Relaxed structures from a DFT study of an interstitial O at the 180° domain wall on (010) in polar orthorhombic (Pca21) HfO2

They can include metastable forms and reference structures, such as a clean host or a free molecule. Learned potentials proposed many of the starting structures, and made any amorphous part.

The defect with the wall at one place (Hf72O145, charge -2), relaxed in r2SCAN+rVV10:
217
Lattice="5.0433 5.2312 0 -5.0433 5.2312 0 -0.0006 0.0002 45.3435" pbc="T T T"
O -1.296 1.549 0.001
O 1.273 3.747 0.018
O -1.248 4.084 0.022
O 3.795 4.084 0.022
O -3.818 6.282 0.003
O 1.225 6.282 0.003
O -1.296 6.78 0.001
O 1.273 8.978 0.018
Hf 0.053 2.519 1.204
Hf -2.467 5.314 1.205
Hf 2.576 5.314 1.205
Hf 0.053 7.751 1.204
O 1.777 1.882 2.238
O -0.745 5.954 2.239
O 4.298 5.953 2.239
O 1.777 7.113 2.238
O -0.808 3.365 2.829
O -3.33 4.47 2.829
O 1.713 4.47 2.829
O -0.808 8.596 2.829
Hf -2.543 2.759 3.878
Hf 2.5 2.759 3.878
Hf -0.022 5.076 3.878
Hf -0.021 10.307 3.878
O -1.267 1.415 4.87
O -3.789 6.42 4.87
O 1.254 6.42 4.87
O -1.267 6.646 4.87
O 1.251 3.812 5.237
O -1.27 4.023 5.237
O 3.773 4.023 5.237
O 1.251 9.043 5.237
Hf -0.012 2.45 6.234
Hf -2.533 5.386 6.234
Hf 2.51 5.386 6.234
Hf -0.012 7.681 6.234
O 1.799 1.912 7.217
O -0.722 5.924 7.217
O 4.321 5.924 7.217
O 1.799 7.143 7.217
O -0.733 3.312 7.909
O -3.255 4.525 7.909
O 1.788 4.524 7.909
O -0.733 8.543 7.909
Hf -2.545 2.771 8.919
Hf 2.498 2.771 8.919
Hf -0.023 5.067 8.919
Hf -0.024 10.298 8.919
O -1.274 1.41 9.889
O -3.796 6.428 9.889
O 1.247 6.428 9.889
O -1.275 6.641 9.889
O 1.228 3.808 10.256
O -1.293 4.03 10.257
O 3.75 4.03 10.256
O 1.228 9.039 10.257
Hf -0.041 2.464 11.277
Hf -2.562 5.375 11.276
Hf 2.481 5.375 11.276
Hf -0.041 7.695 11.276
O 1.705 1.866 12.291
O -0.817 5.973 12.291
O 4.226 5.973 12.292
O 1.705 7.098 12.291
O -0.792 3.341 12.892
O -3.313 4.498 12.892
O 1.729 4.497 12.89
O -0.791 8.574 12.891
Hf -2.519 2.705 13.951
Hf 2.525 2.706 13.95
Hf 0.004 5.136 13.95
Hf 0.004 10.368 13.951
O -1.254 1.488 15.089
O 1.152 3.664 15.134
O -1.371 4.18 15.134
O 3.672 4.181 15.134
O -3.775 6.356 15.085
O 1.27 6.355 15.081
O -1.252 6.719 15.085
O 1.15 8.894 15.136
Hf -0.163 2.704 16.402
Hf -2.684 5.144 16.402
Hf 2.358 5.146 16.401
Hf -0.167 7.933 16.403
O -1.859 3.369 17.383
O 3.183 3.37 17.382
O 0.661 4.483 17.379
O 0.662 9.712 17.384
O 0.82 1.808 17.905
O -1.7 6.044 17.899
O 3.343 6.044 17.906
O 0.825 7.035 17.901
Hf -0.041 0.152 19.057
Hf -0.04 5.379 19.059
Hf -2.563 7.709 19.06
Hf 2.482 7.699 19.056
O 1.169 3.797 19.989
O -1.35 4.05 19.994
O 3.694 4.067 19.988
O 1.167 9.022 19.991
O -1.286 6.655 20.332
O -1.292 1.422 20.358
O -3.815 6.436 20.356
O 1.231 6.434 20.351
Hf -0.06 2.784 21.429
Hf -2.594 5.057 21.409
Hf 2.472 5.09 21.432
Hf -0.06 8.012 21.419
O 3.153 3.302 22.302
O 0.643 4.551 22.323
O 0.629 9.782 22.346
O -1.875 3.301 22.353
O -1.821 5.952 22.977
O 0.719 7.154 23.039
O 0.679 1.902 23.063
O 3.216 5.932 23.07
Hf -0.014 5.416 24.086
Hf -2.548 7.707 24.057
Hf 2.505 7.715 24.139
Hf 0.01 0.152 24.154
O -3.749 3.904 25.01
O 1.262 3.899 24.962
O -1.242 4.013 25.022
O 3.768 3.973 24.959
O -1.298 6.628 25.249
O -1.257 1.402 25.437
O 1.249 6.471 25.439
O 1.246 1.308 25.494
Hf 0.005 2.878 26.402
Hf 2.583 5.064 26.401
Hf -2.604 5.12 26.549
Hf -0.144 7.849 26.536
O 0.266 9.766 27.183
O 2.977 3.233 27.284
O -1.831 3.385 27.349
O 0.784 4.56 27.34
O -1.103 6.26 27.632
O 0.373 2.107 28.248
O 3.156 5.878 28.164
O 0.951 7.3 28.165
O -3.028 5.543 28.509
Hf 0.051 0.156 29.033
Hf 0.205 5.476 29.036
Hf -2.573 7.5 28.997
Hf -2.328 2.474 29.092
O 1.412 3.841 30.031
O -1.103 4.039 30.027
O -1.129 9.183 30.036
O 1.387 8.999 30.155
O -1.188 6.578 30.357
O -1.171 1.354 30.51
O 1.358 6.451 30.508
O -3.734 6.533 30.636
Hf 2.646 5.025 31.348
Hf -2.455 5.057 31.328
Hf 0.102 2.813 31.384
Hf 0.067 7.981 31.367
O -1.748 3.32 32.404
O -4.292 4.519 32.427
O 0.8 4.532 32.413
O -1.757 8.518 32.404
O -1.781 5.91 33.103
O 3.243 5.894 33.143
O 0.728 7.16 33.147
O 0.695 1.956 33.19
Hf 0.044 5.393 34.048
Hf 2.568 7.666 34.04
Hf 0.037 0.164 34.054
Hf -2.487 7.661 34.055
O 1.323 3.832 35.087
O -1.2 4 35.078
O 3.84 3.994 35.081
O 1.324 9.054 35.087
O -1.247 1.391 35.492
O -3.759 6.433 35.496
O 1.277 6.434 35.485
O -1.243 6.617 35.475
Hf 0.041 2.769 36.392
Hf -2.48 5.05 36.395
Hf 2.562 5.057 36.394
Hf 0.041 7.999 36.39
O -1.773 3.31 37.443
O -4.298 4.511 37.443
O 0.745 4.513 37.443
O -1.776 8.541 37.44
O 0.7 1.916 38.143
O -1.819 5.91 38.141
O 3.222 5.907 38.146
O 0.703 7.147 38.141
Hf -0.001 0.152 39.08
Hf -0.001 5.383 39.081
Hf -2.523 7.674 39.079
Hf 2.52 7.673 39.081
O 1.275 3.808 40.121
O -1.247 4.019 40.121
O 3.796 4.018 40.121
O 1.275 9.038 40.121
O -1.284 1.418 40.487
O -3.805 6.408 40.485
O 1.238 6.409 40.486
O -1.284 6.649 40.485
Hf 0.01 2.755 41.438
Hf -2.512 5.072 41.439
Hf 2.532 5.072 41.439
Hf 0.01 7.986 41.438
O -1.692 3.386 42.546
O -4.215 4.44 42.546
O 0.829 4.44 42.546
O -1.693 8.618 42.546
O 0.711 1.869 43.106
O -1.811 5.957 43.107
O 3.232 5.956 43.107
O 0.711 7.1 43.106
Hf 2.422 2.518 44.105
Hf -0.098 5.31 44.106
Hf 4.945 5.31 44.106
Hf 2.422 7.75 44.104

The defect with the wall at one place (Hf72O145, charge -2), relaxed in r2SCAN+rVV10:
217
Lattice="5.0433 5.2312 0 -5.0433 5.2312 0 -0.0006 0.0002 45.3435" pbc="T T T"
O -1.2 1.565 -0.003
O -3.721 6.28 0
O 1.322 6.279 0
O -1.197 6.798 -0.001
Hf 0.113 2.529 1.265
Hf -2.405 5.321 1.268
Hf 2.64 5.318 1.267
Hf 0.117 7.762 1.267
O -0.71 0.753 2.245
O -3.232 7.099 2.247
O 1.812 7.097 2.246
O -0.711 5.986 2.251
O -0.867 3.426 2.771
O -3.39 4.423 2.764
O 1.653 4.422 2.771
O -0.871 8.662 2.766
Hf -2.528 2.756 3.924
Hf 2.514 2.767 3.92
Hf -0.006 5.083 3.923
Hf -0.007 10.318 3.925
O -1.216 1.439 4.855
O -3.74 6.416 4.86
O 1.303 6.399 4.854
O -1.214 6.676 4.857
O 1.245 3.812 5.222
O -1.275 4.031 5.221
O 3.764 4.032 5.215
O 1.239 9.042 5.197
Hf 0.013 2.451 6.294
Hf -2.496 5.41 6.274
Hf 2.525 5.376 6.298
Hf 0.013 7.686 6.285
O 1.826 1.933 7.22
O -0.677 5.917 7.213
O 4.352 5.916 7.19
O 1.842 7.164 7.169
O -3.269 4.514 7.842
O -0.726 3.334 7.928
O 1.779 4.534 7.935
O -0.767 8.545 7.903
Hf -2.542 2.759 8.922
Hf 2.491 2.752 9.004
Hf -0.057 5.084 9.02
Hf -0.031 10.282 8.951
O 1.231 6.49 9.826
O 3.737 6.57 9.829
O -3.845 6.452 9.889
O -1.337 6.567 9.876
O 1.25 9.066 10.111
O 1.21 3.833 10.303
O 3.748 3.998 10.303
O -1.293 3.93 10.36
Hf -0.051 2.359 11.267
Hf 2.414 5.403 11.267
Hf -2.485 5.349 11.418
Hf 0.095 7.849 11.4
O -0.321 5.934 12.052
O 1.784 1.851 12.217
O 4.209 5.911 12.208
O 2.014 7.233 12.152
O -3.988 4.211 12.492
O 1.837 4.588 13.028
O -0.997 8.401 13.029
O -0.422 3.131 13.112
O -2.065 4.923 13.38
Hf -2.516 2.963 13.864
Hf 4.795 4.992 13.901
Hf -0.099 5.08 13.9
Hf 2.283 2.764 13.958
O 1.058 1.198 14.893
O 1.084 6.515 14.901
O 3.587 6.626 14.897
O -1.431 6.699 15.02
O 1.142 9.119 15.222
O 1.125 3.882 15.375
O 3.639 4.017 15.373
O -1.354 3.933 15.504
Hf -2.634 5.41 16.192
Hf 2.352 5.442 16.214
Hf -0.113 7.717 16.233
Hf -0.147 2.423 16.251
O 1.703 1.916 17.269
O -0.796 5.948 17.292
O 4.198 5.936 17.278
O 1.712 7.181 17.27
O -3.307 4.557 17.968
O 1.755 4.573 18.008
O -0.773 8.538 18.012
O -0.74 3.279 18.056
Hf -2.601 2.806 18.921
Hf 2.43 2.801 18.905
Hf -0.083 5.072 18.919
Hf -0.089 10.306 18.914
O 1.155 1.236 19.943
O 1.158 6.473 19.946
O -1.369 6.644 19.953
O 3.675 6.635 19.953
O 1.198 9.081 20.339
O 1.202 3.844 20.358
O -1.33 4.034 20.361
O 3.721 4.034 20.35
Hf -0.087 2.466 21.257
Hf -2.609 5.417 21.261
Hf 2.436 5.41 21.259
Hf -0.087 7.699 21.256
O 1.727 1.925 22.308
O -0.791 5.956 22.308
O 4.253 5.954 22.308
O 1.73 7.157 22.305
O -0.746 3.319 23.008
O -3.271 4.557 23.006
O 1.775 4.56 23.011
O -0.749 8.551 23.006
Hf -2.566 2.793 23.944
Hf 2.477 2.794 23.946
Hf -0.045 5.083 23.945
Hf -0.045 10.314 23.945
O -1.322 1.428 24.985
O -3.843 6.447 24.986
O 1.2 6.448 24.985
O -1.322 6.659 24.986
O -1.284 4.058 25.349
O 1.238 9.048 25.349
O 1.237 3.817 25.351
O 3.759 4.058 25.35
Hf -0.057 2.48 26.302
Hf -2.579 5.394 26.304
Hf 2.464 5.394 26.304
Hf -0.057 7.712 26.302
O 1.645 1.849 27.41
O -0.875 6.026 27.41
O 4.168 6.026 27.41
O 1.646 7.08 27.41
O -0.759 3.366 27.97
O -3.28 4.51 27.972
O 1.764 4.51 27.973
O -0.759 8.597 27.97
Hf -2.468 2.715 28.968
Hf 2.575 2.715 28.968
Hf 0.049 5.154 28.971
Hf 0.049 10.386 28.971
O -1.32 1.483 30.222
O 1.248 3.681 30.208
O -1.273 4.18 30.212
O 3.771 4.18 30.212
O -3.843 6.378 30.233
O 1.2 6.378 30.233
O -1.32 6.714 30.223
O 1.248 8.912 30.208
Hf -0.1 2.709 31.411
Hf -2.625 5.145 31.414
Hf 2.418 5.145 31.414
Hf -0.1 7.94 31.411
O -1.826 3.344 32.445
O 3.217 3.344 32.445
O 0.697 4.504 32.447
O 0.697 9.736 32.447
O 0.758 1.862 33.037
O -1.763 5.988 33.037
O 3.281 5.988 33.037
O 0.758 7.093 33.037
Hf -0.027 0.151 34.087
Hf -0.027 5.382 34.087
Hf -2.549 7.699 34.085
Hf 2.494 7.699 34.085
O 1.218 3.812 35.078
O -1.304 4.037 35.078
O 3.74 4.037 35.078
O 1.218 9.043 35.078
O -1.301 1.414 35.444
O -3.822 6.435 35.445
O 1.221 6.435 35.445
O -1.301 6.645 35.444
Hf -0.037 2.776 36.442
Hf -2.559 5.072 36.442
Hf 2.484 5.072 36.442
Hf -0.037 8.007 36.442
O -1.849 3.314 37.425
O 3.194 3.314 37.425
O -4.37 4.533 37.425
O 0.673 4.533 37.425
O 0.683 1.914 38.117
O -1.838 5.933 38.117
O 3.205 5.933 38.117
O 0.683 7.145 38.117
Hf -0.026 0.16 39.127
Hf -0.026 5.391 39.127
Hf -2.547 7.687 39.127
Hf 2.496 7.687 39.127
O 1.225 3.816 40.097
O -1.297 4.029 40.097
O 3.747 4.029 40.097
O 1.225 9.048 40.097
O -1.278 1.419 40.464
O -3.799 6.427 40.464
O 1.244 6.427 40.464
O -1.278 6.649 40.465
Hf -0.008 2.763 41.484
Hf -2.53 5.083 41.485
Hf 2.513 5.083 41.484
Hf -0.008 7.994 41.484
O -1.754 3.361 42.499
O -4.276 4.484 42.498
O 0.768 4.484 42.499
O -1.754 8.591 42.499
O 0.743 1.884 43.099
O -1.779 5.959 43.1
O 3.264 5.96 43.098
O 0.743 7.114 43.098
Hf -0.052 0.091 44.159
Hf -0.052 5.322 44.16
Hf -2.574 7.754 44.159
Hf 2.468 7.753 44.157
O 1.202 3.741 45.292
O -1.319 4.105 45.297
O 3.723 4.106 45.293
O 1.201 8.972 45.288

The defect with the wall at one place (Hf72O145, charge -2), relaxed in r2SCAN+rVV10:
217
Lattice="5.0433 5.2312 0 -5.0433 5.2312 0 -0.0006 0.0002 45.3435" pbc="T T T"
O -1.245 1.554 0.004
O 1.246 3.754 -0.001
O -1.245 6.785 0.004
O 1.246 8.985 -0.001
Hf 0.104 2.505 1.233
Hf -2.433 5.305 1.225
Hf 2.61 5.305 1.225
Hf 0.103 7.736 1.233
O -0.704 5.931 2.229
O 4.34 5.931 2.229
O -3.229 7.086 2.238
O 1.814 7.086 2.237
O -0.801 3.363 2.803
O -3.319 4.425 2.801
O 1.724 4.425 2.801
O -0.801 8.594 2.803
Hf -2.501 2.734 3.9
Hf 2.542 2.734 3.9
Hf 0.019 5.055 3.893
Hf 0.019 10.287 3.893
O -1.203 1.397 4.856
O -3.724 6.385 4.857
O 1.32 6.385 4.856
O -1.204 6.628 4.856
O 1.287 3.786 5.22
O -1.234 3.996 5.219
O 3.809 3.997 5.218
O 1.287 9.018 5.221
Hf 0.048 2.417 6.252
Hf -2.474 5.359 6.255
Hf 2.568 5.359 6.254
Hf 0.048 7.648 6.252
O -0.655 5.886 7.203
O 4.386 5.887 7.205
O -3.18 7.116 7.205
O 1.865 7.118 7.204
O -0.68 3.288 7.892
O -3.2 4.482 7.895
O 1.839 4.48 7.891
O -0.679 8.52 7.89
Hf -2.477 2.732 8.938
Hf 2.566 2.734 8.936
Hf 0.043 5.034 8.937
Hf 0.046 10.268 8.938
O -1.184 1.38 9.874
O -3.704 6.385 9.884
O 1.343 6.383 9.875
O -1.189 6.607 9.866
O 1.291 3.771 10.247
O -1.233 3.987 10.236
O 3.808 3.993 10.228
O 1.292 9.004 10.251
Hf 0.044 2.418 11.294
Hf -2.472 5.332 11.306
Hf 2.569 5.333 11.303
Hf 0.044 7.64 11.289
O -0.691 5.9 12.236
O 4.336 5.921 12.261
O -3.245 7.053 12.294
O 1.803 7.061 12.285
O -0.728 8.579 12.834
O -0.733 3.326 12.866
O -3.225 4.438 12.908
O 1.795 4.44 12.888
Hf -2.434 2.673 13.974
Hf 0.068 5.061 13.973
Hf -2.428 7.928 13.962
Hf 0.088 10.309 13.963
O -1.008 6.74 14.828
O -1.037 1.494 14.926
O 3.733 4.155 15.109
O -3.593 6.221 15.112
O 1.446 6.221 15.088
O 1.211 3.574 15.196
O -1.309 4.108 15.17
O 1.219 8.803 15.22
Hf -0.04 7.625 16.429
Hf -0.038 2.449 16.451
Hf -2.635 4.999 16.497
Hf 2.462 5.045 16.485
O -1.067 5.932 17.337
O -1.574 8.532 17.38
O -1.516 3.321 17.546
O 3.929 5.981 17.542
O 1.31 1.412 17.747
O 1.069 4.07 17.662
O 1.327 6.669 17.737
O 1.05 9.28 17.738
Hf 2.387 2.694 18.969
Hf 0.003 5.334 19.013
Hf 0.083 0.102 19.09
Hf 2.396 7.855 19.076
O -1.109 6.94 19.746
O 3.634 4.225 19.949
O 1.136 3.832 20.122
O -1.395 4.24 20.085
O -1.253 1.55 20.227
O 1.156 8.991 20.204
O 1.251 6.399 20.364
O -3.754 6.491 20.403
Hf -0.147 2.884 21.423
Hf 2.496 5.111 21.436
Hf -0.236 7.837 21.446
Hf -2.794 5.065 21.64
O -1.102 6.077 22.248
O 2.99 3.196 22.275
O 0.235 9.756 22.292
O -1.927 3.365 22.397
O 0.833 4.478 22.484
O 3.147 5.96 23.124
O 0.817 7.255 23.108
O 0.314 2.12 23.225
O -3.021 5.681 23.586
Hf 2.285 2.489 24.035
Hf -0.027 5.51 23.956
Hf -0.017 0.218 24.071
Hf 2.537 7.709 24.126
O 3.729 4.043 25.027
O -1.278 4.078 25.029
O 1.211 3.913 25.084
O 1.206 9.059 25.121
O -1.348 6.693 25.29
O -1.33 1.412 25.516
O 1.18 6.49 25.462
O 1.146 1.388 25.665
Hf -2.608 5.138 26.297
Hf -0.076 2.878 26.426
Hf 2.476 5.102 26.366
Hf -0.098 8.039 26.363
O 3.133 3.349 27.392
O -1.925 3.388 27.394
O 0.646 4.596 27.427
O 0.597 9.824 27.399
O -1.907 5.983 28.065
O 3.107 5.954 28.142
O 0.598 7.224 28.127
O 0.545 2.025 28.21
Hf 2.44 7.725 29.047
Hf -0.088 0.217 29.054
Hf -0.089 5.463 29.059
Hf -2.617 7.72 29.057
O 1.2 3.893 30.079
O 3.715 4.046 30.066
O -1.326 4.055 30.063
O 1.197 9.114 30.071
O 1.173 1.256 30.488
O -1.362 1.441 30.487
O 1.161 6.497 30.475
O -1.362 6.672 30.459
Hf -0.071 2.822 31.391
Hf -2.595 5.102 31.396
Hf 2.448 5.11 31.392
Hf -0.074 8.055 31.393
O -1.895 3.351 32.418
O 3.146 3.352 32.416
O 0.624 4.574 32.419
O 0.626 9.801 32.419
O 0.608 1.972 33.135
O 3.13 5.947 33.141
O -1.908 5.953 33.132
O 0.61 7.204 33.135
Hf -0.073 0.208 34.084
Hf -0.071 5.439 34.084
Hf -2.593 7.713 34.081
Hf 2.451 7.711 34.082
O 1.204 3.872 35.081
O -1.317 4.043 35.08
O 3.727 4.042 35.081
O 1.204 9.103 35.081
O 1.186 1.249 35.479
O -1.337 1.433 35.483
O 1.185 6.481 35.481
O -1.338 6.665 35.48
Hf -0.056 2.812 36.423
Hf -2.579 5.097 36.421
Hf 2.465 5.097 36.422
Hf -0.057 8.043 36.423
O -1.873 3.344 37.432
O 3.17 3.344 37.432
O -4.394 4.561 37.432
O 0.65 4.561 37.432
O 0.64 1.954 38.137
O -1.881 5.947 38.137
O 3.162 5.947 38.138
O 0.639 7.186 38.138
Hf -0.053 0.19 39.11
Hf -0.053 5.421 39.11
Hf -2.574 7.707 39.108
Hf 2.469 7.707 39.108
O 1.217 3.845 40.107
O -1.303 4.047 40.106
O 3.74 4.047 40.106
O 1.217 9.076 40.107
O -1.311 1.443 40.477
O -3.832 6.448 40.477
O 1.211 6.448 40.478
O -1.311 6.674 40.477
Hf -0.023 2.783 41.464
Hf -2.546 5.102 41.459
Hf 2.497 5.102 41.459
Hf -0.024 8.014 41.464
O -1.755 3.391 42.512
O -4.273 4.493 42.513
O 0.771 4.493 42.513
O -1.755 8.623 42.512
O 0.711 1.912 43.109
O -1.806 5.975 43.102
O 3.237 5.975 43.102
O 0.711 7.143 43.109
Hf -0.084 0.102 44.131
Hf -0.084 5.333 44.131
Hf -2.593 7.762 44.137
Hf 2.45 7.762 44.137
O -1.282 4.086 45.308
O 3.762 4.086 45.308
O -3.762 6.285 45.333
O 1.282 6.285 45.333

The defect with the wall at one place (Hf72O145, charge -2), relaxed in r2SCAN+rVV10:
217
Lattice="5.0433 5.2312 0 -5.0433 5.2312 0 -0.0006 0.0002 45.3435" pbc="T T T"
O -1.256 4.094 0.022
O 3.787 4.094 0.022
O -3.783 6.294 0.008
O 1.26 6.294 0.008
Hf 0.076 2.548 1.213
Hf -2.425 5.348 1.223
Hf 2.618 5.348 1.223
Hf 0.076 7.779 1.213
O -0.714 0.769 2.239
O 1.814 1.932 2.227
O -0.714 6.001 2.239
O 1.814 7.163 2.227
O -0.787 3.423 2.814
O -3.314 4.506 2.815
O 1.729 4.506 2.815
O -0.787 8.654 2.814
Hf -2.509 2.805 3.884
Hf 2.534 2.805 3.885
Hf 0.014 5.124 3.893
Hf 0.014 10.355 3.893
O -1.217 1.47 4.86
O -3.74 6.47 4.859
O 1.304 6.47 4.859
O -1.217 6.701 4.86
O 1.285 3.868 5.226
O -1.238 4.072 5.228
O 3.805 4.072 5.228
O 1.285 9.099 5.226
Hf 0.037 2.503 6.245
Hf -2.483 5.447 6.242
Hf 2.56 5.447 6.242
Hf 0.037 7.734 6.245
O -0.661 0.743 7.202
O 1.863 1.981 7.201
O -0.661 5.974 7.202
O 1.863 7.213 7.201
O -0.68 3.376 7.904
O -3.204 4.585 7.903
O 1.839 4.585 7.902
O -0.679 8.607 7.904
Hf -2.495 2.841 8.929
Hf 2.549 2.841 8.929
Hf 0.028 5.128 8.931
Hf 0.029 10.36 8.932
O -1.209 1.468 9.861
O -3.733 6.508 9.863
O 1.311 6.508 9.859
O -1.211 6.699 9.861
O 1.281 3.899 10.256
O -1.242 4.077 10.255
O 3.8 4.079 10.255
O 1.281 9.131 10.257
Hf 0.035 2.518 11.276
Hf -2.482 5.469 11.274
Hf 2.557 5.47 11.272
Hf 0.035 7.747 11.277
O -0.664 0.763 12.22
O 1.861 1.999 12.215
O -0.655 5.987 12.211
O 1.867 7.234 12.212
O -0.679 3.397 12.918
O -3.202 4.602 12.92
O 1.835 4.602 12.914
O -0.677 8.63 12.913
Hf -2.489 2.855 13.96
Hf 2.546 2.858 13.96
Hf 0.034 5.152 13.969
Hf 0.036 10.389 13.963
O -1.192 1.509 14.902
O -3.721 6.512 14.902
O 1.331 6.517 14.89
O -1.204 6.731 14.867
O 3.788 4.124 15.242
O 1.27 3.897 15.266
O -1.255 4.111 15.259
O 1.277 9.135 15.274
Hf 0.012 2.556 16.334
Hf -2.497 5.456 16.327
Hf 2.57 5.482 16.332
Hf 0.023 7.772 16.302
O -0.713 6.038 17.224
O -0.73 0.844 17.334
O 1.767 1.96 17.305
O 1.775 7.223 17.305
O -0.749 8.745 17.834
O -0.776 3.454 17.907
O 1.758 4.618 17.882
O -3.239 4.628 17.963
Hf 2.618 2.86 18.913
Hf -2.476 2.79 19.02
Hf -0.004 5.218 19
Hf -4.952 5.219 19.069
O -1.132 6.838 19.78
O -1.197 1.534 20.073
O 1.184 3.717 20.081
O -1.334 4.235 20.228
O 3.724 4.224 20.165
O 1.306 6.366 20.172
O 1.173 8.907 20.179
O -3.746 6.366 20.376
Hf -0.058 2.723 21.365
Hf -0.231 7.795 21.439
Hf 2.399 5.135 21.455
Hf -2.759 4.981 21.677
O 3.009 3.25 22.312
O -1.82 3.268 22.409
O 0.731 4.427 22.387
O -1.207 6.181 22.424
O 0.408 9.559 22.382
O 0.981 7.021 22.964
O 0.53 1.934 23.125
O 3.315 5.879 23.063
O -2.926 5.431 23.742
Hf 0.022 5.372 23.976
Hf -2.623 7.515 23.973
Hf 0.065 0.085 24.098
Hf 2.597 7.587 24.086
O 1.308 3.767 25.018
O -1.186 3.925 25.03
O -1.222 9.144 25.035
O 1.27 8.865 25.149
O -1.26 6.547 25.325
O 1.244 6.338 25.416
O 3.776 6.526 25.485
O 1.204 1.26 25.676
Hf -2.549 4.993 26.257
Hf 2.545 4.966 26.329
Hf 0.006 2.757 26.396
Hf -0.04 7.896 26.377
O -1.842 3.271 27.393
O 0.72 4.474 27.399
O -1.849 8.462 27.391
O 0.666 9.694 27.401
O -1.845 5.861 28.049
O 3.171 5.835 28.121
O 0.671 7.093 28.124
O 0.603 1.909 28.209
Hf -0.032 0.099 29.033
Hf -0.034 5.334 29.032
Hf -2.564 7.593 29.039
Hf 2.506 7.605 29.027
O 1.259 3.778 30.071
O -1.266 3.94 30.06
O 3.774 3.931 30.06
O 1.259 8.995 30.067
O -1.309 6.554 30.448
O -3.821 6.372 30.487
O 1.209 6.377 30.468
O 3.732 6.56 30.481
Hf -0.017 2.712 31.372
Hf -2.542 4.991 31.382
Hf 2.501 5 31.375
Hf -0.021 7.943 31.37
O -1.838 3.249 32.417
O 0.677 4.465 32.417
O -1.842 8.48 32.411
O 0.678 9.692 32.417
O 0.652 1.872 33.131
O 3.171 5.847 33.136
O -1.867 5.852 33.129
O 0.655 7.103 33.129
Hf -0.033 0.111 34.064
Hf -0.031 5.343 34.065
Hf -2.555 7.618 34.066
Hf 2.488 7.616 34.067
O 1.246 3.782 35.08
O -1.277 3.955 35.079
O 3.766 3.954 35.079
O 1.246 9.012 35.08
O -3.828 6.391 35.478
O 1.215 6.391 35.479
O -1.305 6.579 35.477
O 3.739 6.578 35.48
Hf -0.024 2.729 36.407
Hf -2.544 5.016 36.409
Hf 2.499 5.015 36.41
Hf -0.024 7.96 36.407
O -1.837 3.271 37.434
O 0.682 4.482 37.433
O -1.837 8.502 37.434
O 0.682 9.713 37.433
O 0.664 1.883 38.136
O -1.86 5.875 38.136
O 3.183 5.875 38.137
O 0.664 7.114 38.136
Hf -0.033 0.123 39.094
Hf -0.033 5.354 39.094
Hf -2.556 7.641 39.097
Hf 2.487 7.641 39.097
O 1.241 3.784 40.109
O -1.283 3.989 40.111
O 3.761 3.989 40.111
O 1.241 9.016 40.109
O -1.3 1.386 40.479
O -3.822 6.387 40.477
O 1.221 6.387 40.478
O -1.3 6.618 40.478
Hf -0.011 2.733 41.446
Hf -0.011 7.964 41.446
Hf -2.531 5.051 41.455
Hf 2.512 5.051 41.455
O -1.728 3.349 42.521
O -4.255 4.435 42.522
O 0.789 4.435 42.522
O -1.728 8.58 42.521
O 0.718 1.856 43.099
O -1.81 5.924 43.111
O 3.233 5.924 43.111
O 0.718 7.087 43.099
Hf -0.072 0.077 44.127
Hf -0.072 5.308 44.127
Hf -2.614 7.74 44.116
Hf 2.43 7.74 44.116
O -1.254 1.562 45.33
O 1.257 3.762 45.314
O -1.254 6.793 45.33
O 1.257 8.993 45.314
